Relaxed point defects in Ti6C5 (C2/m)

Each is one defect in a periodic cell, named by the atoms that it adds and removes. Nearby atoms may have rearranged, and its site needn't be the most stable one. Unless it was free, the lattice is the bulk crystal's, which may come from another functional.

One C vacancy (C39Ti48), relaxed in r2SCAN:
87
Lattice="3.572 0 -10.0083 -10.6329 0 -0.0057 3.5305 9.1807 5.007" pbc="T T T"
C 3.57 0.007 -9.996
Ti -3.421 0 -8.829
Ti -6.15 1.603 -8.83
Ti -0.901 1.616 -8.781
C -2.637 1.529 -7.509
C -5.326 3.041 -7.512
C 0.051 3.041 -7.507
Ti -1.854 0 -6.189
Ti -4.374 1.616 -6.237
Ti 0.875 1.603 -6.188
Ti -1.717 2.991 -6.238
Ti 3.638 3.048 -6.187
Ti -4.497 4.594 -6.192
Ti 0.812 4.58 -6.192
Ti -1.701 6.199 -6.233
Ti 3.613 6.204 -6.235
C 1.788 0.007 -5.017
C -6.196 1.532 -5.022
C -0.865 1.531 -5.009
C -3.529 3.062 -5.007
C 1.79 3.052 -5.022
C -0.873 4.593 -5.007
C 4.441 4.583 -5.006
C -3.531 6.117 -5.006
C 1.788 6.118 -5.007
C -0.873 7.654 -5.005
C 4.451 7.66 -5.004
C 1.788 9.179 -5.002
Ti 5.38 9.127 -3.87
Ti -5.205 0 -3.817
Ti -8.019 1.613 -3.791
Ti -2.695 1.615 -3.783
Ti -5.35 2.979 -3.768
Ti -0.041 2.988 -3.767
Ti -2.556 4.592 -3.825
Ti 2.757 4.594 -3.812
Ti -5.353 6.185 -3.777
Ti -0.044 6.2 -3.78
Ti -2.709 7.578 -3.774
Ti 2.613 7.563 -3.776
C -4.423 1.527 -2.505
C 0.893 1.528 -2.502
C -7.079 3.059 -2.508
C -1.768 3.059 -2.502
C -1.764 6.123 -2.501
C 3.55 6.123 -2.503
C 0.893 7.649 -2.502
C -4.423 7.692 -2.505
Ti -3.642 0 -1.193
Ti -6.152 1.615 -1.227
Ti -0.828 1.613 -1.219
Ti -3.497 2.979 -1.242
Ti 1.827 2.988 -1.237
Ti -6.291 4.592 -1.185
Ti -0.971 4.594 -1.192
Ti -3.494 6.185 -1.233
Ti 1.829 6.2 -1.224
Ti -0.827 7.563 -1.229
Ti 4.495 7.578 -1.23
Ti -3.594 9.127 -1.134
C -7.982 1.531 -0.001
C -2.651 1.532 0.012
C -5.318 3.062 -0.003
C -0.004 3.052 0.018
C -2.655 4.583 0.001
C 2.659 4.593 0.003
C -5.316 6.117 -0.003
C -0.002 6.118 0.002
C -2.665 7.66 0
C 2.659 7.654 0
C -0.003 9.179 -0.002
Ti -7.13 2.991 1.228
Ti -1.852 3.048 1.183
Ti -4.35 4.594 1.183
Ti 0.974 4.58 1.188
Ti -7.146 6.199 1.223
Ti -1.827 6.204 1.231
Ti -4.489 7.561 1.231
Ti 0.833 7.569 1.23
Ti 3.63 9.177 1.197
C -3.549 6.123 2.5
C 1.763 6.123 2.504
C -6.209 7.647 2.499
C -0.893 7.649 2.502
Ti -2.619 7.569 3.774
Ti 2.703 7.561 3.773
Ti -5.416 9.177 3.807
